Relaxed crystal structures

YTh2O2Se3 (I4/mmm), relaxed in r2SCAN:
{"group": "I4/mmm", "cell": {"a": 3.972, "c": 22.202}, "sites": [["Y", "2a", 0, 0, 0], ["Th", "4e", 0, 0, 0.3116], ["O", "4d", 0, 0.5, 0.25], ["Se", "2b", 0, 0, 0.5], ["Se", "4e", 0, 0, 0.1298]]}

ThOsSiO (P4/nmm), relaxed in r2SCAN:
{"group": "P4/nmm", "origin": 2, "cell": {"a": 4.165, "c": 7.764}, "sites": [["Th", "2c", 0.25, 0.25, 0.1594], ["Os", "2b", 0.75, 0.25, 0.5], ["Si", "2c", 0.25, 0.25, 0.6446], ["O", "2a", 0.75, 0.25, 0]]}

Th2O2S (P-3m1), relaxed in r2SCAN:
{"group": "P-3m1", "cell": {"a": 3.964, "c": 6.815}, "sites": [["Th", "2d", "1/3", "2/3", 0.2728], ["O", "2d", "1/3", "2/3", 0.6207], ["S", "1a", 0, 0, 0]]}

Th2TaIr5O2 (I4/mmm), relaxed in r2SCAN:
{"group": "I4/mmm", "cell": {"a": 3.961, "c": 21.899}, "sites": [["Ta", "2a", 0, 0, 0], ["Ir", "2b", 0, 0, 0.5], ["Ir", "8g", 0, 0.5, 0.0839], ["Th", "4e", 0, 0, 0.1878], ["O", "4d", 0, 0.5, 0.25]]}

Th2TaOs5O2 (I4/mmm), relaxed in r2SCAN:
{"group": "I4/mmm", "cell": {"a": 3.951, "c": 22.203}, "sites": [["Ta", "2a", 0, 0, 0], ["Os", "2b", 0, 0, 0.5], ["Os", "8g", 0, 0.5, 0.0828], ["Th", "4e", 0, 0, 0.1886], ["O", "4d", 0, 0.5, 0.25]]}

ThOsTa2O3 (Cmme), relaxed in r2SCAN:
{"group": "Cmme", "cell": {"a": 5.774, "b": 5.889, "c": 12.191}, "sites": [["O", "4a", 0.25, 0, 0], ["Th", "4g", 0, 0.25, 0.1105], ["O", "8l", 0.25, 0, 0.2278], ["Ta", "8m", 0, 1.0105, 0.3548], ["Os", "4f", 0.25, 0.25, 0.5]]}

ThRe3O3 (Cmme), relaxed in r2SCAN:
{"group": "Cmme", "cell": {"a": 5.5, "b": 5.73, "c": 12.347}, "sites": [["O", "4a", 0.25, 0, 0], ["Th", "4g", 0, 0.25, 0.1127], ["O", "8l", 0.25, 0, 0.226], ["Re", "8m", 0, -0.0042, 0.3534], ["Re", "4f", 0.25, 0.25, 0.5]]}

Th2TaOs5B2O2 (I4/mmm), relaxed in r2SCAN:
{"group": "I4/mmm", "cell": {"a": 4.007, "c": 22.652}, "sites": [["Ta", "2a", 0, 0, 0], ["Os", "2b", 0, 0, 0.5], ["Os", "8g", 0, 0.5, 0.0846], ["Th", "4e", 0, 0, 0.1904], ["B", "4e", 0, 0, 0.3856], ["O", "4d", 0, 0.5, 0.25]]}

Th11Os8Ta2B2O20 (P4/mmm), relaxed in r2SCAN:
{"group": "P4/mmm", "cell": {"a": 3.97, "c": 40.394}, "sites": [["Os", "2f", 0, 0.5, 0], ["Ta", "2g", 0, 0, 0.049], ["Os", "2h", 0.5, 0.5, 0.0458], ["Os", "4i", 0, 0.5, 0.0949], ["B", "2h", 0.5, 0.5, 0.1129], ["Th", "2g", 0, 0, 0.1547], ["O", "4i", 0, 0.5, 0.1885], ["Th", "2h", 0.5, 0.5, 0.2231], ["O", "4i", 0, 0.5, 0.2577], ["Th", "2g", 0, 0, 0.2923], ["O", "4i", 0, 0.5, 0.3269], ["Th", "2h", 0.5, 0.5, 0.3615], ["O", "4i", 0, 0.5, 0.3961], ["Th", "2g", 0, 0, 0.4308], ["O", "4i", 0, 0.5, 0.4654], ["Th", "1d", 0.5, 0.5, 0.5]]}

Th11Os14Ta4B2O20 (P4/mmm), relaxed in r2SCAN:
{"group": "P4/mmm", "cell": {"a": 3.957, "c": 48.216}, "sites": [["Os", "2f", 0, 0.5, 0], ["Ta", "2g", 0, 0, 0.0401], ["Os", "2h", 0.5, 0.5, 0.0403], ["Os", "4i", 0, 0.5, 0.08], ["Ta", "2g", 0, 0, 0.1215], ["Os", "2h", 0.5, 0.5, 0.1185], ["Os", "4i", 0, 0.5, 0.1599], ["B", "2h", 0.5, 0.5, 0.1752], ["Th", "2g", 0, 0, 0.2101], ["O", "4i", 0, 0.5, 0.2385], ["Th", "2h", 0.5, 0.5, 0.2675], ["O", "4i", 0, 0.5, 0.2966], ["Th", "2g", 0, 0, 0.3256], ["O", "4i", 0, 0.5, 0.3547], ["Th", "2h", 0.5, 0.5, 0.3838], ["O", "4i", 0, 0.5, 0.4128], ["Th", "2g", 0, 0, 0.4419], ["O", "4i", 0, 0.5, 0.4709], ["Th", "1d", 0.5, 0.5, 0.5]]}

Th2ReOs7B8 (P1), relaxed in r2SCAN:
{"group": "P1", "cell": {"a": 7.582, "b": 7.624, "c": 4.005, "alpha": 89.94, "beta": 89.98, "gamma": 89.87}, "sites": [["Th", "1a", 0.25, 0.25, 0.75], ["Th", "1a", 0.7511, 0.7481, 0.2778], ["Re", "1a", 0.6089, 0.1453, 0.161], ["Os", "1a", 0.9007, 0.3563, 0.1624], ["Os", "1a", 0.8566, 0.1042, 0.6597], ["Os", "1a", 0.645, 0.3968, 0.663], ["Os", "1a", 0.3953, 0.8567, 0.8826], ["Os", "1a", 0.1059, 0.6447, 0.8819], ["Os", "1a", 0.1434, 0.8946, 0.3813], ["Os", "1a", 0.3572, 0.607, 0.3824], ["B", "1a", 0.5212, 0.4088, 0.1634], ["B", "1a", 0.9636, 0.0838, 0.16], ["B", "1a", 0.5849, 0.0306, 0.6603], ["B", "1a", 0.916, 0.4672, 0.6635], ["B", "1a", 0.4716, 0.587, 0.882], ["B", "1a", 0.0314, 0.914, 0.8811], ["B", "1a", 0.4164, 0.9687, 0.3808], ["B", "1a", 0.0865, 0.5338, 0.3826]]}

Th11Os14Ta4B2O20 (I4/mmm), relaxed in r2SCAN:
{"group": "I4/mmm", "cell": {"a": 3.955, "c": 96.614}, "sites": [["Th", "2a", 0, 0, 0], ["O", "8g", 0, 0.5, 0.0145], ["Th", "4e", 0, 0, 0.471], ["O", "8g", 0, 0.5, 0.0435], ["Th", "4e", 0, 0, 0.058], ["O", "8g", 0, 0.5, 0.0725], ["Th", "4e", 0, 0, 0.4129], ["O", "8g", 0, 0.5, 0.1016], ["Th", "4e", 0, 0, 0.1161], ["O", "8g", 0, 0.5, 0.1306], ["Th", "4e", 0, 0, 0.3553], ["B", "4e", 0, 0, 0.1621], ["Os", "8g", 0, 0.5, 0.1698], ["Ta", "4e", 0, 0, 0.3115], ["Os", "4e", 0, 0, 0.1907], ["Os", "8g", 0, 0.5, 0.2098], ["Ta", "4e", 0, 0, 0.2302], ["Os", "4e", 0, 0, 0.2703], ["Os", "4d", 0, 0.5, 0.25]]}
